Relaxed structures: F-43m BP(100) on Fm-3m Rb2PtCl6(100)

10 cells of BP(100) on 2 of Rb2PtCl6(100), with [02-1] along [001]; the film is strained by −2.8% and −2.8% in the plane and +1.6% along its normal. The learned potential PET-MAD placed the film on the substrate, for up to three pairs of terminations. DFT then relaxed up to 6 Å on each side of the interface, with the rest of the substrate held and the rest of the film rigid, and the same atoms of each slab alone.

The interface (100 B, 48 Cl, 100 P, 8 Pt and 16 Rb atoms), relaxed in r2SCAN+rVV10:
272
Lattice="6.9548 6.9548 0 -6.9548 6.9548 0 0 0 60.48" pbc="T T F"
Cl 3.47 3.472 7.517
Cl 3.47 10.427 7.517
Rb -3.486 6.951 7.836
Rb 3.469 6.951 7.836
Cl -1.814 1.831 9.893
Cl 1.82 1.824 9.905
Cl -1.819 5.121 9.894
Cl 1.814 5.113 9.899
Cl -1.814 8.786 9.893
Cl 1.82 8.779 9.905
Pt -3.476 10.428 9.873
Pt 3.479 10.428 9.873
Cl -1.819 12.076 9.894
Cl 1.814 12.068 9.899
Cl -3.473 3.474 12.204
Cl -3.473 10.429 12.204
Rb 0.003 3.474 12.357
Rb -3.476 6.95 12.414
Rb 3.479 6.95 12.414
Rb 0.003 10.429 12.357
Cl 0 6.952 12.53
Cl 0 13.907 12.53
Pt 0 0 14.866
Cl -1.65 1.65 14.866
Cl 1.65 1.65 14.866
Cl -5.305 5.305 14.866
Cl -1.65 5.305 14.866
Cl 1.65 5.305 14.866
Cl 5.305 5.305 14.866
Pt 0 6.955 14.866
Cl -1.65 8.604 14.866
Cl 1.65 8.604 14.866
Cl 0 0 17.199
Cl 0 6.955 17.199
Rb 0 3.477 17.325
Rb -3.477 6.955 17.325
Rb 3.477 6.955 17.325
Rb 0 10.432 17.325
Cl -3.477 3.477 17.451
Cl 3.477 3.477 17.451
Cl -1.828 1.828 19.784
Cl 1.828 1.828 19.784
Pt -3.477 3.477 19.784
Pt 3.477 3.477 19.784
Cl -5.127 5.127 19.784
Cl -1.828 5.127 19.784
Cl 1.828 5.127 19.784
Cl 5.127 5.127 19.784
Cl -1.828 8.783 19.784
Cl 1.828 8.783 19.784
Cl -3.474 3.481 22.119
Cl 3.47 3.482 22.118
Rb -0.002 10.445 22.238
Rb -0.006 3.498 22.301
Rb -3.481 6.97 22.305
Rb 3.463 6.964 22.308
Cl -0.018 0.088 22.471
Cl 0.002 6.912 22.488
Cl -5.301 5.368 24.701
Cl 5.267 5.356 24.71
Cl -1.67 8.618 24.712
Cl 1.667 8.598 24.735
Pt -0.024 0.036 24.799
Cl 1.63 1.682 24.822
Cl -1.676 5.342 24.833
Pt -0.011 6.978 24.819
Cl 5.273 8.63 24.819
Cl 1.637 5.327 24.858
Rb 0.012 10.488 26.673
Rb -0.042 3.495 26.957
Cl -0.057 7.038 27.191
Cl -0.008 13.898 27.172
P -3.833 6.501 29.435
P 0.799 8.792 29.426
P -1.029 12.174 29.409
P 2.232 4.776 29.502
P 4.527 9.218 29.466
B -1.182 2.306 30.849
B -3.141 3.291 30.83
B 2.964 3.715 30.836
B 0.942 4.729 30.84
B -2.613 6.508 30.833
B -4.557 7.477 30.837
B 0.157 12.097 30.839
B 5.196 6.11 30.85
B 1.526 7.883 30.85
B -0.395 8.849 30.854
P 2.675 9.069 31.841
P -0.118 10.475 31.845
P -0.104 3.507 31.892
P -2.803 4.875 31.852
P 4.056 4.923 31.854
P -5.719 6.334 31.87
P 1.168 6.33 31.882
P -1.52 7.695 31.889
P 5.548 7.662 31.893
P -4.276 9.075 31.87
B 1.261 2.755 33.049
B -4.279 5.566 32.975
B 2.645 5.648 33
B 4.078 8.351 33.002
B -2.858 8.475 33.047
B 1.294 9.798 33.014
B -1.509 11.171 33.029
B -0.058 0.091 33.107
B -1.446 4.26 33.077
B -0.184 6.953 33.09
P -3.579 7.004 34.14
P -2.182 2.817 34.16
P 1.97 4.218 34.151
P 3.365 6.998 34.178
P 0.575 8.395 34.165
P -2.185 9.813 34.219
P 1.985 11.169 34.178
P -0.795 12.567 34.177
P 0.599 1.438 34.261
P -0.81 5.604 34.265
B 3.358 3.539 35.333
B 0.602 4.907 35.349
B -2.214 6.314 35.346
B 4.765 6.304 35.328
B -4.951 7.688 35.345
B 1.97 7.702 35.324
B -0.794 9.094 35.341
B 3.383 10.473 35.321
B 0.591 11.87 35.33
B -0.81 2.139 35.351
P -0.106 3.526 36.482
P -2.888 4.917 36.482
P 4.067 4.917 36.482
P -5.669 6.308 36.482
P 1.285 6.308 36.482
P -1.496 7.699 36.482
P 5.458 7.699 36.482
P -4.278 9.09 36.482
P 2.676 9.089 36.482
P -0.105 10.48 36.482
B 1.285 2.83 37.632
B -1.497 4.221 37.632
B -4.278 5.612 37.632
B 2.676 5.612 37.632
B -0.105 7.003 37.632
B 6.849 7.003 37.632
B -2.888 8.394 37.632
B 4.067 8.394 37.632
B 1.285 9.785 37.632
B -1.496 11.176 37.632
P 0.59 1.439 38.782
P -2.192 2.83 38.782
P 1.981 4.221 38.782
P -0.801 5.612 38.782
P -3.583 7.003 38.782
P 3.372 7.003 38.782
P 0.59 8.394 38.782
P -2.192 9.785 38.782
P 1.981 11.176 38.782
P -0.801 12.567 38.782
B -0.801 2.135 39.931
B 3.372 3.526 39.931
B 0.59 4.917 39.931
B -2.192 6.308 39.931
B 4.763 6.307 39.931
B -4.974 7.699 39.931
B 1.981 7.699 39.931
B -0.801 9.09 39.931
B 3.372 10.48 39.931
B 0.59 11.871 39.931
P -0.106 3.526 41.081
P -2.888 4.917 41.081
P 4.067 4.917 41.081
P -5.669 6.308 41.081
P 1.285 6.308 41.081
P -1.496 7.699 41.081
P 5.458 7.699 41.081
P -4.278 9.09 41.081
P 2.676 9.089 41.081
P -0.105 10.48 41.081
B 1.285 2.83 42.231
B -1.497 4.221 42.231
B -4.278 5.612 42.231
B 2.676 5.612 42.231
B -0.105 7.003 42.231
B 6.849 7.003 42.231
B -2.888 8.394 42.231
B 4.067 8.394 42.231
B 1.285 9.785 42.231
B -1.496 11.176 42.231
P 0.59 1.439 43.381
P -2.192 2.83 43.381
P 1.981 4.221 43.381
P -0.801 5.612 43.381
P -3.583 7.003 43.381
P 3.372 7.003 43.381
P 0.59 8.394 43.381
P -2.192 9.785 43.381
P 1.981 11.176 43.381
P -0.801 12.567 43.381
B -0.801 2.135 44.53
B 3.372 3.526 44.53
B 0.59 4.917 44.53
B -2.192 6.308 44.53
B 4.763 6.307 44.53
B -4.974 7.699 44.53
B 1.981 7.699 44.53
B -0.801 9.09 44.53
B 3.372 10.48 44.53
B 0.59 11.871 44.53
P -0.106 3.526 45.68
P -2.888 4.917 45.68
P 4.067 4.917 45.68
P -5.669 6.308 45.68
P 1.285 6.308 45.68
P -1.496 7.699 45.68
P 5.458 7.699 45.68
P -4.278 9.09 45.68
P 2.676 9.089 45.68
P -0.105 10.48 45.68
B 1.285 2.83 46.83
B -1.497 4.221 46.83
B -4.278 5.612 46.83
B 2.676 5.612 46.83
B -0.105 7.003 46.83
B 6.849 7.003 46.83
B -2.888 8.394 46.83
B 4.067 8.394 46.83
B 1.285 9.785 46.83
B -1.496 11.176 46.83
P 0.591 1.439 48.002
P -2.192 2.83 47.954
P 1.981 4.221 47.954
P -0.8 5.612 48.002
P -3.583 7.003 47.954
P 3.373 7.003 48.002
P 0.59 8.394 47.954
P -2.191 9.784 48.002
P 1.982 11.175 48.002
P -0.801 12.567 47.954
B -0.844 2.156 49.123
B 3.329 3.547 49.123
B 0.632 4.895 49.124
B -2.235 6.329 49.123
B 4.805 6.286 49.124
B -4.932 7.677 49.124
B 1.938 7.72 49.123
B -0.759 9.068 49.124
B 3.414 10.459 49.124
B 0.547 11.892 49.123
P -0.107 3.525 50.295
P -2.886 4.916 50.294
P 4.066 4.915 50.295
P -5.67 6.307 50.295
P 1.287 6.307 50.294
P -1.498 7.697 50.295
P 5.46 7.698 50.294
P -4.277 9.089 50.294
P 2.675 9.088 50.295
P -0.104 10.48 50.294
B 0.111 0.477 51.297
B 1.071 2.401 51.294
B -1.28 4.65 51.297
B -4.493 5.183 51.294
B 2.893 6.04 51.297
B -0.32 6.574 51.294
B 3.853 7.965 51.294
B -2.671 8.823 51.297
B 1.501 10.213 51.297
B -1.711 10.747 51.294
P 0.596 1.436 52.801
P -0.795 5.609 52.801
P 3.378 7 52.801
P -2.186 9.782 52.801
P 1.987 11.173 52.801

The strained slab of F-43m BP(100) alone (100 B and 100 P atoms), relaxed in r2SCAN+rVV10:
200
Lattice="6.9548 6.9548 0 -6.9548 6.9548 0 0 0 38.4" pbc="T T F"
P 1.702 3.719 7.543
P -3.861 6.501 7.543
P 0.312 7.892 7.543
P 4.484 9.283 7.542
P -1.08 12.065 7.543
B -1.274 2.321 8.956
B -3.193 3.281 8.956
B 2.898 3.712 8.956
B 0.979 4.671 8.956
B 5.153 6.062 8.957
B -2.665 6.494 8.956
B -4.584 7.453 8.957
B 1.508 7.885 8.956
B -0.411 8.844 8.956
B 0.117 12.058 8.956
P -0.201 3.542 9.988
P -2.861 4.872 9.988
P 3.972 4.933 9.988
P -5.764 6.324 9.988
P 1.312 6.263 9.988
P -1.591 7.715 9.988
P 5.484 7.654 9.989
P -4.252 9.045 9.989
P 2.582 9.106 9.988
P -0.079 10.436 9.988
B 1.24 2.794 11.106
B -4.323 5.575 11.106
B -0.15 6.966 11.106
B 4.022 8.358 11.106
B -1.542 11.139 11.105
B -1.496 4.277 11.201
B 2.677 5.668 11.2
B 6.85 7.058 11.2
B -2.886 8.45 11.2
B 1.287 9.84 11.2
P 0.574 1.46 12.34
P -2.219 2.83 12.274
P 1.954 4.22 12.274
P -0.817 5.633 12.34
P -3.61 7.003 12.274
P 3.356 7.024 12.34
P 0.562 8.393 12.275
P -2.208 9.806 12.34
P 1.964 11.197 12.34
P -0.828 12.566 12.274
B -0.834 2.151 13.452
B 3.339 3.542 13.452
B 0.581 4.921 13.452
B -2.226 6.324 13.452
B 4.753 6.312 13.452
B -4.984 7.703 13.452
B 1.948 7.715 13.452
B -0.811 9.094 13.452
B 3.362 10.485 13.452
B 0.557 11.888 13.452
P -0.128 3.535 14.598
P -2.909 4.926 14.598
P 4.045 4.926 14.598
P -5.691 6.317 14.598
P 1.263 6.317 14.598
P -1.518 7.708 14.598
P 5.436 7.708 14.598
P -4.3 9.099 14.598
P 2.654 9.099 14.598
P -0.127 10.49 14.598
B 1.263 2.84 15.748
B -1.518 4.231 15.748
B -4.3 5.622 15.748
B 2.654 5.622 15.748
B -0.127 7.013 15.748
B 6.827 7.013 15.748
B -2.909 8.404 15.748
B 4.045 8.404 15.748
B 1.263 9.795 15.748
B -1.519 11.185 15.748
P 0.568 1.449 16.898
P -2.214 2.84 16.898
P 1.959 4.231 16.898
P -0.823 5.622 16.898
P -3.605 7.013 16.898
P 3.35 7.013 16.898
P 0.568 8.404 16.898
P -2.214 9.795 16.898
P 1.959 11.186 16.898
P -0.823 12.577 16.898
B -0.823 2.144 18.048
B 3.35 3.535 18.048
B 0.568 4.926 18.048
B -2.214 6.317 18.048
B 4.741 6.317 18.048
B -4.996 7.708 18.048
B 1.959 7.708 18.048
B -0.823 9.099 18.048
B 3.35 10.49 18.048
B 0.568 11.881 18.048
P -0.128 3.535 19.197
P -2.909 4.926 19.197
P 4.045 4.926 19.197
P -5.691 6.317 19.197
P 1.263 6.317 19.197
P -1.518 7.708 19.197
P 5.436 7.708 19.197
P -4.3 9.099 19.197
P 2.654 9.099 19.197
P -0.127 10.49 19.197
B 1.263 2.84 20.347
B -1.518 4.231 20.347
B -4.3 5.622 20.347
B 2.654 5.622 20.347
B -0.127 7.013 20.347
B 6.827 7.013 20.347
B -2.909 8.404 20.347
B 4.045 8.404 20.347
B 1.263 9.795 20.347
B -1.519 11.185 20.347
P 0.568 1.449 21.497
P -2.214 2.84 21.497
P 1.959 4.231 21.497
P -0.823 5.622 21.497
P -3.605 7.013 21.497
P 3.35 7.013 21.497
P 0.568 8.404 21.497
P -2.214 9.795 21.497
P 1.959 11.186 21.497
P -0.823 12.577 21.497
B -0.823 2.144 22.646
B 3.35 3.535 22.646
B 0.568 4.926 22.646
B -2.214 6.317 22.646
B 4.741 6.317 22.646
B -4.996 7.708 22.646
B 1.959 7.708 22.646
B -0.823 9.099 22.646
B 3.35 10.49 22.646
B 0.568 11.881 22.646
P -0.128 3.535 23.796
P -2.909 4.926 23.796
P 4.045 4.926 23.796
P -5.691 6.317 23.796
P 1.263 6.317 23.796
P -1.518 7.708 23.796
P 5.436 7.708 23.796
P -4.3 9.099 23.796
P 2.654 9.099 23.796
P -0.127 10.49 23.796
B 1.263 2.84 24.946
B -1.518 4.231 24.946
B -4.3 5.622 24.946
B 2.654 5.622 24.946
B -0.127 7.013 24.946
B 6.827 7.013 24.946
B -2.909 8.404 24.946
B 4.045 8.404 24.946
B 1.263 9.795 24.946
B -1.519 11.185 24.946
P 0.569 1.448 26.118
P -2.214 2.84 26.07
P 1.959 4.231 26.07
P -0.822 5.621 26.118
P -3.605 7.013 26.07
P 3.351 7.012 26.118
P 0.568 8.404 26.07
P -2.213 9.794 26.118
P 1.96 11.185 26.118
P -0.823 12.577 26.07
B -0.866 2.165 27.239
B 3.307 3.556 27.239
B 0.61 4.904 27.24
B -2.257 6.338 27.239
B 4.783 6.295 27.24
B -4.954 7.686 27.24
B 1.916 7.729 27.239
B -0.781 9.077 27.24
B 3.392 10.468 27.24
B 0.525 11.902 27.239
P -0.129 3.534 28.411
P -2.908 4.926 28.41
P 4.044 4.925 28.411
P -5.692 6.316 28.411
P 1.265 6.317 28.41
P -1.52 7.707 28.411
P 5.438 7.708 28.41
P -4.299 9.099 28.41
P 2.653 9.098 28.411
P -0.126 10.49 28.41
B 0.089 0.486 29.413
B 1.049 2.411 29.411
B -1.302 4.659 29.413
B -4.515 5.193 29.411
B 2.87 6.05 29.413
B -0.342 6.584 29.411
B 3.831 7.974 29.411
B -2.693 8.832 29.413
B 1.48 10.223 29.413
B -1.733 10.756 29.411
P 0.574 1.446 30.918
P -0.817 5.619 30.918
P 3.356 7.01 30.918
P -2.208 9.792 30.918
P 1.965 11.183 30.918

The interface (100 B, 48 Cl, 100 P, 8 Pt and 16 Rb atoms), relaxed in r2SCAN+rVV10:
272
Lattice="6.9548 6.9548 0 -6.9548 6.9548 0 0 0 57.6" pbc="T T F"
Cl 3.47 3.472 6.887
Cl 3.47 10.427 6.887
Rb -3.486 6.951 7.206
Rb 3.469 6.951 7.206
Pt -3.476 10.428 9.243
Pt 3.479 10.428 9.243
Cl -1.814 1.831 9.263
Cl 1.82 1.824 9.275
Cl -1.819 5.121 9.264
Cl 1.814 5.113 9.269
Cl -1.814 8.786 9.263
Cl 1.82 8.779 9.275
Cl -1.819 12.076 9.264
Cl 1.814 12.068 9.269
Cl -3.473 3.474 11.574
Cl -3.473 10.429 11.574
Rb 0.003 3.474 11.727
Rb 0.003 10.429 11.727
Rb -3.476 6.95 11.784
Rb 3.479 6.95 11.784
Cl 0 6.952 11.9
Cl 0 13.907 11.9
Pt 0 0 14.236
Cl -1.65 1.65 14.236
Cl 1.65 1.65 14.236
Cl -5.305 5.305 14.236
Cl -1.65 5.305 14.236
Cl 1.65 5.305 14.236
Cl 5.305 5.305 14.236
Pt 0 6.955 14.236
Cl -1.65 8.604 14.236
Cl 1.65 8.604 14.236
Cl 0 0 16.569
Cl 0 6.955 16.569
Rb 0 3.477 16.695
Rb -3.477 6.955 16.695
Rb 3.477 6.955 16.695
Rb 0 10.432 16.695
Cl -3.477 3.477 16.821
Cl 3.477 3.477 16.821
Cl -1.828 1.828 19.154
Cl 1.828 1.828 19.154
Pt -3.477 3.477 19.154
Pt 3.477 3.477 19.154
Cl -5.127 5.127 19.154
Cl -1.828 5.127 19.154
Cl 1.828 5.127 19.154
Cl 5.127 5.127 19.154
Cl -1.828 8.783 19.154
Cl 1.828 8.783 19.154
Cl -3.464 10.424 21.488
Cl 3.47 10.43 21.488
Rb 0.019 3.472 21.559
Rb 3.485 6.942 21.632
Rb 0.014 10.407 21.624
Cl 0.06 13.837 21.569
Rb -3.438 6.94 21.652
Cl 0.027 6.995 21.658
Cl -1.607 1.619 23.976
Pt -6.914 6.935 23.986
Cl 1.705 5.248 24.092
Cl -1.61 5.251 24.087
Pt 0.05 6.876 24.083
Cl -5.255 8.552 24.077
Cl -1.618 12.267 24.123
Cl -5.268 5.313 24.204
Cl -1.612 8.495 24.274
Cl 1.7 8.505 24.27
Rb 0.028 3.385 26.047
Rb 0.01 10.442 26.166
Cl 6.012 7.194 27.117
Cl 0.072 6.662 27.168
B 0.44 5.855 28.68
B 5.763 7.907 28.687
B -3.811 6.876 29.329
B -2.574 10.958 29.416
P 0.204 1.939 29.549
P 2.795 3.272 29.541
P -3.477 3.513 29.54
P -5.366 6.056 29.521
P -2.265 7.697 29.524
B 1.889 9.745 29.457
P -0.909 4.841 29.564
P 0.3 8.965 29.616
P -0.994 11.742 29.607
P 1.952 6.271 29.742
P 4.265 7.456 29.756
B -1.713 6.189 30.746
B -5.962 7.542 30.745
B -0.357 3.385 30.754
B -4.504 4.761 30.78
B 2.433 4.771 30.835
B 5.172 6.138 30.845
B 1.066 7.594 30.843
B -3.166 8.966 30.784
B 3.802 8.962 30.845
B -0.36 10.347 30.859
P 1.022 4.063 31.949
P -3.111 5.479 31.924
P -0.348 6.87 31.945
P 6.587 6.861 31.945
P -4.562 8.251 31.922
P -1.735 2.712 31.952
P 3.813 5.439 32.012
P 2.422 8.29 32.017
P -1.764 9.641 31.966
P 1.046 11.047 31.966
B -1.048 1.308 33.094
B 1.729 2.685 33.1
B -2.442 4.09 33.101
B 0.334 5.467 33.092
B -3.836 6.865 33.077
B 3.121 6.865 33.123
B -1.056 8.25 33.106
B 1.723 9.667 33.138
B -2.44 11.019 33.138
B 0.343 12.437 33.107
P -5.22 6.174 34.248
P -2.449 7.558 34.246
P 0.34 1.996 34.253
P 3.114 3.377 34.262
P -1.053 4.781 34.253
P 1.723 6.167 34.255
P 4.518 7.564 34.255
P 0.329 8.955 34.261
P 3.126 10.354 34.262
P -1.045 11.732 34.259
B -0.358 3.388 35.401
B -4.53 4.779 35.401
B 2.425 4.779 35.401
B -1.748 6.17 35.401
B 5.206 6.17 35.401
B -5.921 7.561 35.401
B 1.033 7.561 35.401
B -3.139 8.952 35.401
B 3.815 8.952 35.401
B -0.357 10.343 35.401
P -1.748 2.693 36.551
P 1.033 4.084 36.551
P -3.139 5.475 36.551
P 3.815 5.475 36.551
P -0.358 6.866 36.551
P 6.597 6.866 36.551
P -4.53 8.257 36.551
P 2.424 8.257 36.551
P -1.748 9.648 36.551
P 1.034 11.039 36.551
B -1.053 1.302 37.701
B 1.729 2.693 37.701
B -2.444 4.084 37.701
B 0.338 5.475 37.701
B -3.835 6.866 37.701
B 3.12 6.866 37.701
B -1.053 8.257 37.701
B 1.729 9.648 37.701
B -2.444 11.039 37.701
B 0.338 12.429 37.701
P 0.338 1.997 38.85
P 3.12 3.388 38.85
P -1.053 4.779 38.85
P -5.226 6.17 38.85
P 1.729 6.17 38.85
P -2.444 7.561 38.85
P 4.511 7.561 38.85
P 0.338 8.952 38.85
P 3.12 10.343 38.85
P -1.053 11.734 38.85
B -0.358 3.388 40
B -4.53 4.779 40
B 2.425 4.779 40
B -1.748 6.17 40
B 5.206 6.17 40
B -5.921 7.561 40
B 1.033 7.561 40
B -3.139 8.952 40
B 3.815 8.952 40
B -0.357 10.343 40
P -1.748 2.693 41.15
P 1.033 4.084 41.15
P -3.139 5.475 41.15
P 3.815 5.475 41.15
P -0.358 6.866 41.15
P 6.597 6.866 41.15
P -4.53 8.257 41.15
P 2.424 8.257 41.15
P -1.748 9.648 41.15
P 1.034 11.039 41.15
B -1.053 1.302 42.299
B 1.729 2.693 42.299
B -2.444 4.084 42.299
B 0.338 5.475 42.299
B -3.835 6.866 42.299
B 3.12 6.866 42.299
B -1.053 8.257 42.299
B 1.729 9.648 42.299
B -2.444 11.039 42.299
B 0.338 12.429 42.299
P 0.338 1.997 43.449
P 3.12 3.388 43.449
P -1.053 4.779 43.449
P -5.226 6.17 43.449
P 1.729 6.17 43.449
P -2.444 7.561 43.449
P 4.511 7.561 43.449
P 0.338 8.952 43.449
P 3.12 10.343 43.449
P -1.053 11.734 43.449
B -0.358 3.388 44.599
B -4.53 4.779 44.599
B 2.425 4.779 44.599
B -1.748 6.17 44.599
B 5.206 6.17 44.599
B -5.921 7.561 44.599
B 1.033 7.561 44.599
B -3.139 8.952 44.599
B 3.815 8.952 44.599
B -0.357 10.343 44.599
P -1.748 2.693 45.749
P 1.033 4.084 45.749
P -3.139 5.475 45.749
P 3.815 5.475 45.749
P -0.358 6.866 45.749
P 6.597 6.866 45.749
P -4.53 8.257 45.749
P 2.424 8.257 45.749
P -1.748 9.648 45.749
P 1.034 11.039 45.749
B -1.052 1.302 46.899
B 1.729 2.693 46.891
B -2.444 4.084 46.891
B 0.339 5.475 46.899
B -3.834 6.866 46.899
B 3.12 6.865 46.891
B -1.053 8.256 46.891
B 1.73 9.648 46.899
B -2.443 11.039 46.899
B 0.338 12.429 46.891
P 0.342 1.998 48.038
P 3.118 3.387 48.037
P -1.055 4.778 48.037
P -5.228 6.169 48.037
P 1.733 6.171 48.038
P -2.44 7.562 48.038
P 4.509 7.559 48.037
P 0.336 8.95 48.037
P 3.124 10.344 48.038
P -1.049 11.735 48.038
B -0.356 3.389 49.197
B -4.529 4.78 49.197
B 2.424 4.778 49.197
B -1.748 6.169 49.197
B 5.208 6.171 49.197
B -5.921 7.56 49.197
B 1.035 7.562 49.197
B -3.138 8.953 49.197
B 3.815 8.951 49.197
B -0.357 10.342 49.197
P -1.669 2.531 50.4
P 0.955 4.24 50.401
P 3.894 5.313 50.4
P -3.218 5.631 50.401
P -0.278 6.704 50.4
P 6.519 7.022 50.401
P -4.451 8.095 50.4
P 2.346 8.412 50.401
P -1.827 9.804 50.401
P 1.112 10.877 50.4
B 1.726 2.689 50.705
B -2.447 4.08 50.705
B 3.117 6.862 50.705
B -1.056 8.253 50.705
B 0.335 12.426 50.705

The strained slab of F-43m BP(100) alone (100 B and 100 P atoms), relaxed in r2SCAN+rVV10:
200
Lattice="6.9548 6.9548 0 -6.9548 6.9548 0 0 0 34.56" pbc="T T F"
B -1.036 1.285 6.664
B 0.355 5.458 6.664
B -3.818 6.849 6.663
B 1.746 9.631 6.664
B -2.427 11.022 6.664
P 0.522 2.051 6.843
P 2.97 3.3 6.845
P -1.203 4.691 6.845
P -5.376 6.081 6.845
P 1.913 6.225 6.844
P 4.361 7.473 6.845
P -2.26 7.616 6.844
P 0.188 8.864 6.845
P 3.304 10.398 6.844
P -0.869 11.789 6.844
B -0.341 3.37 8.086
B -4.514 4.761 8.086
B 2.44 4.762 8.101
B -1.732 6.153 8.101
B 5.222 6.152 8.087
B -5.905 7.544 8.101
B 1.05 7.543 8.086
B -3.124 8.934 8.086
B 3.831 8.935 8.101
B -0.342 10.326 8.101
P -1.73 2.675 9.241
P 1.047 4.067 9.242
P -3.126 5.458 9.241
P 3.833 5.456 9.241
P -0.339 6.848 9.242
P 6.611 6.849 9.241
P -4.512 8.238 9.242
P 2.438 8.239 9.241
P -1.735 9.631 9.241
P 1.052 11.02 9.241
B -1.037 1.284 10.391
B 1.745 2.675 10.389
B -2.428 4.066 10.389
B 0.354 5.457 10.392
B -3.819 6.848 10.391
B 3.136 6.848 10.39
B -1.037 8.239 10.39
B 1.745 9.63 10.391
B -2.428 11.021 10.391
B 0.354 12.412 10.389
P 0.354 1.979 11.536
P 3.135 3.372 11.536
P -1.038 4.763 11.536
P -5.21 6.154 11.537
P 1.746 6.152 11.536
P -2.427 7.543 11.536
P 4.527 7.545 11.537
P 0.354 8.936 11.536
P 3.136 10.324 11.537
P -1.037 11.716 11.536
B -0.342 3.371 12.683
B -4.514 4.762 12.683
B 2.44 4.762 12.683
B -1.732 6.153 12.683
B 5.222 6.153 12.683
B -5.905 7.544 12.683
B 1.049 7.544 12.683
B -3.123 8.934 12.683
B 3.831 8.934 12.683
B -0.342 10.326 12.683
P -1.732 2.675 13.833
P 1.049 4.066 13.833
P -3.123 5.457 13.833
P 3.831 5.457 13.833
P -0.342 6.848 13.833
P 6.613 6.848 13.833
P -4.514 8.239 13.833
P 2.44 8.239 13.833
P -1.732 9.63 13.833
P 1.049 11.021 13.833
B -1.037 1.284 14.982
B 1.745 2.675 14.982
B -2.428 4.066 14.982
B 0.354 5.457 14.982
B -3.819 6.848 14.982
B 3.136 6.848 14.982
B -1.037 8.239 14.982
B 1.745 9.63 14.982
B -2.428 11.021 14.982
B 0.354 12.412 14.982
P 0.354 1.98 16.132
P 3.136 3.371 16.132
P -1.037 4.762 16.132
P -5.21 6.153 16.132
P 1.745 6.153 16.132
P -2.428 7.544 16.132
P 4.527 7.544 16.132
P 0.354 8.934 16.132
P 3.136 10.325 16.132
P -1.037 11.717 16.132
B -0.342 3.371 17.282
B -4.514 4.762 17.282
B 2.44 4.762 17.282
B -1.732 6.153 17.282
B 5.222 6.153 17.282
B -5.905 7.544 17.282
B 1.049 7.544 17.282
B -3.123 8.934 17.282
B 3.831 8.934 17.282
B -0.342 10.326 17.282
P -1.732 2.675 18.431
P 1.049 4.066 18.431
P -3.123 5.457 18.431
P 3.831 5.457 18.431
P -0.342 6.848 18.431
P 6.613 6.848 18.431
P -4.514 8.239 18.431
P 2.44 8.239 18.431
P -1.732 9.63 18.431
P 1.049 11.021 18.431
B -1.037 1.284 19.581
B 1.745 2.675 19.581
B -2.428 4.066 19.581
B 0.354 5.457 19.581
B -3.819 6.848 19.581
B 3.136 6.848 19.581
B -1.037 8.239 19.581
B 1.745 9.63 19.581
B -2.428 11.021 19.581
B 0.354 12.412 19.581
P 0.354 1.98 20.731
P 3.136 3.371 20.731
P -1.037 4.762 20.731
P -5.21 6.153 20.731
P 1.745 6.153 20.731
P -2.428 7.544 20.731
P 4.527 7.544 20.731
P 0.354 8.934 20.731
P 3.136 10.325 20.731
P -1.037 11.717 20.731
B -0.342 3.371 21.881
B -4.514 4.762 21.881
B 2.44 4.762 21.881
B -1.732 6.153 21.881
B 5.222 6.153 21.881
B -5.905 7.544 21.881
B 1.049 7.544 21.881
B -3.123 8.934 21.881
B 3.831 8.934 21.881
B -0.342 10.326 21.881
P -1.732 2.675 23.03
P 1.049 4.066 23.03
P -3.123 5.457 23.03
P 3.831 5.457 23.03
P -0.342 6.848 23.03
P 6.613 6.848 23.03
P -4.514 8.239 23.03
P 2.44 8.239 23.03
P -1.732 9.63 23.03
P 1.049 11.021 23.03
B -1.036 1.284 24.181
B 1.745 2.675 24.172
B -2.428 4.066 24.172
B 0.355 5.457 24.181
B -3.818 6.848 24.181
B 3.136 6.848 24.172
B -1.037 8.239 24.172
B 1.746 9.63 24.181
B -2.427 11.021 24.181
B 0.354 12.412 24.172
P 0.358 1.981 25.32
P 3.134 3.369 25.319
P -1.039 4.76 25.319
P -5.212 6.151 25.319
P 1.749 6.154 25.32
P -2.424 7.544 25.32
P 4.525 7.542 25.319
P 0.352 8.933 25.319
P 3.14 10.326 25.32
P -1.033 11.717 25.32
B -0.34 3.372 26.479
B -4.513 4.763 26.479
B 2.44 4.76 26.479
B -1.733 6.151 26.479
B 5.223 6.154 26.479
B -5.905 7.542 26.479
B 1.051 7.545 26.479
B -3.122 8.936 26.479
B 3.831 8.933 26.479
B -0.342 10.324 26.479
P -1.654 2.514 27.682
P 0.971 4.222 27.683
P 3.91 5.295 27.682
P -3.202 5.613 27.683
P -0.263 6.687 27.682
P 6.534 7.004 27.683
P -4.435 8.077 27.682
P 2.362 8.395 27.683
P -1.811 9.786 27.683
P 1.128 10.859 27.682
B 1.742 2.671 27.986
B -2.431 4.062 27.986
B 3.133 6.844 27.986
B -1.04 8.235 27.986
B 0.351 12.408 27.986
